Relaxed surfaces of AgCr3O8 (C2/m)

Miller indices refer to the conventional cell with roughly a = 8.4 Å, b = 5.5 Å, c = 6.8 Å, beta = 92.1°. A slab's termination, or an adsorbate's site, needn't be the most stable one. Unless it was free, the lattice is the bulk crystal's, which may come from another functional.

A (10-1) slab (6 Ag, 18 Cr and 48 O atoms), relaxed in r2SCAN:
72
Lattice="10.6932 0 0 -0.0033 10.953 0 0 0 22.3225" pbc="T T F"
O 7.857 5.47 7.045
O 7.855 10.946 7.045
O 2.211 5.472 7.38
O 2.21 10.948 7.38
O 10.596 1.368 7.581
O 10.589 4.107 7.578
O 10.594 6.844 7.581
O 10.587 9.584 7.578
Cr 0.735 5.474 8.04
Cr 0.733 10.95 8.04
Ag 4.118 5.472 8.334
Ag 4.116 10.948 8.334
Cr 9.635 2.736 8.524
Cr 9.633 8.213 8.524
Cr 7.697 5.472 8.604
Cr 7.695 10.949 8.604
O 6.121 5.473 9.002
O 6.119 10.95 9.003
O 8.424 1.408 9.242
O 8.422 4.061 9.246
O 8.422 6.884 9.242
O 8.42 9.537 9.246
O 0.876 5.473 9.676
O 0.874 10.95 9.676
O 0.112 2.737 9.94
O 0.11 8.214 9.94
O 5.465 2.737 10.092
O 5.464 8.213 10.092
O 3.182 1.358 10.241
O 3.184 4.117 10.245
O 3.181 6.834 10.241
O 3.183 9.593 10.245
Cr 4.002 2.736 10.732
Cr 4 8.213 10.732
Ag 7.457 2.736 11.161
Cr 2.11 5.475 11.161
Ag 7.456 8.213 11.161
Cr 2.108 10.951 11.161
Cr 0.22 2.737 11.59
Cr 0.218 8.213 11.59
O 1.037 1.356 12.078
O 1.039 4.115 12.081
O 1.035 6.832 12.078
O 1.037 9.592 12.081
O 9.449 2.736 12.23
O 9.448 8.212 12.231
O 4.11 2.735 12.383
O 4.108 8.212 12.383
O 3.345 0 12.647
O 3.344 5.476 12.647
O 6.493 1.412 13.076
O 6.491 4.065 13.08
O 6.491 6.889 13.076
O 6.489 9.541 13.08
O 8.794 0 13.32
O 8.792 5.476 13.32
Cr 7.218 0 13.719
Cr 7.216 5.477 13.718
Cr 5.28 2.736 13.798
Cr 5.278 8.213 13.798
Ag 0.104 0.001 13.988
Ag 0.102 5.477 13.988
Cr 3.487 -0.001 14.283
Cr 3.485 5.476 14.283
O 4.326 1.366 14.745
O 4.319 4.105 14.741
O 4.324 6.842 14.745
O 4.317 9.582 14.741
O 2.01 0.001 14.943
O 2.008 5.477 14.943
O 7.058 0.003 15.278
O 7.056 5.479 15.278

A (10-1) slab with OH added as an adsorbate (6 Ag, 18 Cr, 1 H and 49 O atoms, net moment 1 μB), relaxed in r2SCAN with the first 40 atoms held:
74
Lattice="10.6932 0 0 -0.0033 10.953 0 0 0 22.3225" pbc="T T F"
O 7.857 5.47 5.795
O 7.855 10.946 5.795
O 2.211 5.472 6.13
O 2.21 10.948 6.13
O 10.596 1.368 6.331
O 10.589 4.107 6.328
O 10.594 6.844 6.331
O 10.587 9.584 6.328
Cr 0.735 5.474 6.79
Cr 0.733 10.95 6.79
Ag 4.118 5.472 7.084
Ag 4.116 10.948 7.084
Cr 9.635 2.736 7.274
Cr 9.633 8.213 7.274
Cr 7.697 5.472 7.354
Cr 7.695 10.949 7.354
O 6.121 5.473 7.752
O 6.119 10.95 7.753
O 8.424 1.408 7.992
O 8.422 4.061 7.996
O 8.422 6.884 7.992
O 8.42 9.537 7.996
O 0.876 5.473 8.426
O 0.874 10.95 8.426
O 0.112 2.737 8.69
O 0.11 8.214 8.69
O 5.465 2.737 8.842
O 5.464 8.213 8.842
O 3.182 1.358 8.991
O 3.184 4.117 8.995
O 3.181 6.834 8.991
O 3.183 9.593 8.995
Cr 4.002 2.736 9.482
Cr 4 8.213 9.482
Ag 7.457 2.736 9.911
Cr 2.11 5.475 9.911
Ag 7.456 8.213 9.911
Cr 2.108 10.951 9.911
Cr 0.22 2.737 10.34
Cr 0.218 8.213 10.34
O 1.034 1.356 10.828
O 1.039 4.115 10.831
O 1.035 6.831 10.83
O 1.034 9.594 10.833
O 9.449 2.735 10.982
O 9.444 8.211 10.975
O 4.089 2.742 11.135
O 4.174 8.216 11.109
O 3.341 0.015 11.392
O 3.337 5.457 11.378
O 6.449 1.401 11.787
O 6.477 4.036 11.78
O 6.417 9.534 11.798
O 6.442 6.85 11.874
O 8.769 5.468 12.009
O 8.739 10.935 11.975
Cr 7.173 10.946 12.406
Cr 5.266 2.742 12.539
Cr 7.204 5.436 12.454
Ag 0.063 5.462 12.706
Cr 5.37 8.202 12.744
Ag 0.049 10.95 12.684
Cr 3.451 0.022 13.028
Cr 3.447 5.471 13.011
O 4.186 6.91 13.438
O 4.298 1.387 13.497
O 4.339 4.147 13.482
O 4.265 9.609 13.503
O 1.963 0.032 13.66
O 1.968 5.412 13.654
O 7.055 0.003 13.976
O 7.085 5.356 14.012
O 6.427 8.226 14.138
H 6.317 9.048 14.647

A (10-1) slab with OH added as an adsorbate (6 Ag, 18 Cr, 1 H and 49 O atoms, net moment 3 μB), relaxed in r2SCAN with the first 40 atoms held:
74
Lattice="10.6932 0 0 -0.0033 10.953 0 0 0 22.3225" pbc="T T F"
O 7.857 5.47 5.795
O 7.855 10.946 5.795
O 2.211 5.472 6.13
O 2.21 10.948 6.13
O 10.596 1.368 6.331
O 10.589 4.107 6.328
O 10.594 6.844 6.331
O 10.587 9.584 6.328
Cr 0.735 5.474 6.79
Cr 0.733 10.95 6.79
Ag 4.118 5.472 7.084
Ag 4.116 10.948 7.084
Cr 9.635 2.736 7.274
Cr 9.633 8.213 7.274
Cr 7.697 5.472 7.354
Cr 7.695 10.949 7.354
O 6.121 5.473 7.752
O 6.119 10.95 7.753
O 8.424 1.408 7.992
O 8.422 4.061 7.996
O 8.422 6.884 7.992
O 8.42 9.537 7.996
O 0.876 5.473 8.426
O 0.874 10.95 8.426
O 0.112 2.737 8.69
O 0.11 8.214 8.69
O 5.465 2.737 8.842
O 5.464 8.213 8.842
O 3.182 1.358 8.991
O 3.184 4.117 8.995
O 3.181 6.834 8.991
O 3.183 9.593 8.995
Cr 4.002 2.736 9.482
Cr 4 8.213 9.482
Ag 7.457 2.736 9.911
Cr 2.11 5.475 9.911
Ag 7.456 8.213 9.911
Cr 2.108 10.951 9.911
Cr 0.22 2.737 10.34
Cr 0.218 8.213 10.34
O 1.028 1.356 10.836
O 1.044 4.109 10.836
O 1.026 6.826 10.831
O 1.041 9.59 10.837
O 9.448 2.745 10.982
O 9.442 8.218 10.973
O 4.09 2.744 11.14
O 4.15 8.211 11.086
O 3.327 0.089 11.385
O 3.344 5.468 11.39
O 6.461 1.437 11.781
O 6.45 4.094 11.784
O 6.444 6.928 11.907
O 6.419 9.553 11.912
O 8.742 10.951 11.899
O 8.752 5.5 12
Cr 7.21 0.041 12.423
Cr 5.27 2.767 12.54
Cr 7.193 5.48 12.453
Ag 0.038 0.003 12.642
Ag 0.065 5.476 12.679
Cr 3.564 0.051 13.004
Cr 3.457 5.486 13.02
Cr 5.483 8.239 12.95
O 4.237 9.507 13.446
O 4.304 4.124 13.494
O 4.255 6.874 13.48
O 4.422 1.365 13.555
O 1.971 5.472 13.659
O 1.932 10.919 13.815
O 7.181 0.121 13.987
O 7.093 5.395 14.013
O 6.381 8.238 14.198
H 1.93 10.226 14.487

A (10-1) slab (6 Ag, 18 Cr and 48 O atoms), relaxed in HSE06+D4 with the first 40 atoms held:
72
Lattice="10.6932 0 0 -0.0033 10.953 0 0 0 22.3225" pbc="T T F"
O 7.857 5.47 5.795
O 7.855 10.946 5.795
O 2.211 5.472 6.13
O 2.21 10.948 6.13
O 10.596 1.368 6.331
O 10.589 4.107 6.328
O 10.594 6.844 6.331
O 10.587 9.584 6.328
Cr 0.735 5.474 6.79
Cr 0.733 10.95 6.79
Ag 4.118 5.472 7.084
Ag 4.116 10.948 7.084
Cr 9.635 2.736 7.274
Cr 9.633 8.213 7.274
Cr 7.697 5.472 7.354
Cr 7.695 10.949 7.354
O 6.121 5.473 7.752
O 6.119 10.95 7.753
O 8.424 1.408 7.992
O 8.422 4.061 7.996
O 8.422 6.884 7.992
O 8.42 9.537 7.996
O 0.876 5.473 8.426
O 0.874 10.95 8.426
O 0.112 2.737 8.69
O 0.11 8.214 8.69
O 5.465 2.737 8.842
O 5.464 8.213 8.842
O 3.182 1.358 8.991
O 3.184 4.117 8.995
O 3.181 6.834 8.991
O 3.183 9.593 8.995
Cr 4.002 2.736 9.482
Cr 4 8.213 9.482
Ag 7.457 2.736 9.911
Cr 2.11 5.475 9.911
Ag 7.456 8.213 9.911
Cr 2.108 10.951 9.911
Cr 0.22 2.737 10.34
Cr 0.218 8.213 10.34
O 1.029 1.374 10.813
O 1.04 4.091 10.816
O 1.027 6.85 10.813
O 1.038 9.568 10.816
O 9.488 2.742 10.999
O 9.487 8.218 10.999
O 4.094 2.737 11.104
O 4.092 8.213 11.104
O 3.339 0.005 11.412
O 3.337 5.482 11.412
O 6.457 1.41 11.834
O 6.446 4.092 11.839
O 6.455 6.887 11.834
O 6.444 9.569 11.839
O 8.728 0.003 12.035
O 8.726 5.48 12.035
Cr 7.179 0.011 12.453
Cr 7.177 5.488 12.453
Cr 5.26 2.746 12.553
Cr 5.258 8.223 12.554
Ag 0.051 0.006 12.747
Ag 0.049 5.482 12.747
Cr 3.464 0.007 13.027
Cr 3.463 5.483 13.027
O 4.289 1.359 13.487
O 4.276 4.124 13.486
O 4.287 6.835 13.487
O 4.274 9.601 13.486
O 2.009 0.014 13.677
O 2.007 5.49 13.677
O 7.051 0.014 13.998
O 7.049 5.49 13.998

A (10-1) slab with OH added as an adsorbate (6 Ag, 18 Cr, 1 H and 49 O atoms, net moment 1 μB), relaxed in HSE06+D4 with the first 40 atoms held:
74
Lattice="10.6932 0 0 -0.0033 10.953 0 0 0 22.3225" pbc="T T F"
O 7.857 5.47 5.795
O 7.855 10.946 5.795
O 2.211 5.472 6.13
O 2.21 10.948 6.13
O 10.596 1.368 6.331
O 10.589 4.107 6.328
O 10.594 6.844 6.331
O 10.587 9.584 6.328
Cr 0.735 5.474 6.79
Cr 0.733 10.95 6.79
Ag 4.118 5.472 7.084
Ag 4.116 10.948 7.084
Cr 9.635 2.736 7.274
Cr 9.633 8.213 7.274
Cr 7.697 5.472 7.354
Cr 7.695 10.949 7.354
O 6.121 5.473 7.752
O 6.119 10.95 7.753
O 8.424 1.408 7.992
O 8.422 4.061 7.996
O 8.422 6.884 7.992
O 8.42 9.537 7.996
O 0.876 5.473 8.426
O 0.874 10.95 8.426
O 0.112 2.737 8.69
O 0.11 8.214 8.69
O 5.465 2.737 8.842
O 5.464 8.213 8.842
O 3.182 1.358 8.991
O 3.184 4.117 8.995
O 3.181 6.834 8.991
O 3.183 9.593 8.995
Cr 4.002 2.736 9.482
Cr 4 8.213 9.482
Ag 7.457 2.736 9.911
Cr 2.11 5.475 9.911
Ag 7.456 8.213 9.911
Cr 2.108 10.951 9.911
Cr 0.22 2.737 10.34
Cr 0.218 8.213 10.34
O 1.03 1.377 10.814
O 1.033 4.094 10.817
O 1.032 6.854 10.816
O 1.028 9.574 10.819
O 9.488 2.735 11.001
O 9.483 8.21 10.994
O 4.077 2.742 11.107
O 4.154 8.215 11.086
O 3.333 0.015 11.41
O 3.334 5.454 11.396
O 6.415 1.399 11.806
O 6.432 4.064 11.793
O 6.355 9.56 11.814
O 6.399 6.855 11.887
O 8.664 10.925 11.924
O 8.699 5.482 11.962
Cr 7.166 5.45 12.435
Cr 7.134 10.951 12.392
Cr 5.245 2.753 12.546
Ag 0.007 5.476 12.71
Cr 5.343 8.214 12.742
Ag 10.687 10.95 12.683
Cr 3.432 0.023 13.024
Cr 3.431 5.482 13.006
O 4.158 6.91 13.426
O 4.263 1.375 13.488
O 4.303 4.169 13.483
O 4.225 9.615 13.498
O 1.966 0.039 13.648
O 1.973 5.428 13.639
O 7.066 0.004 13.949
O 7.093 5.372 13.978
O 6.374 8.235 14.128
H 6.295 9.068 14.62
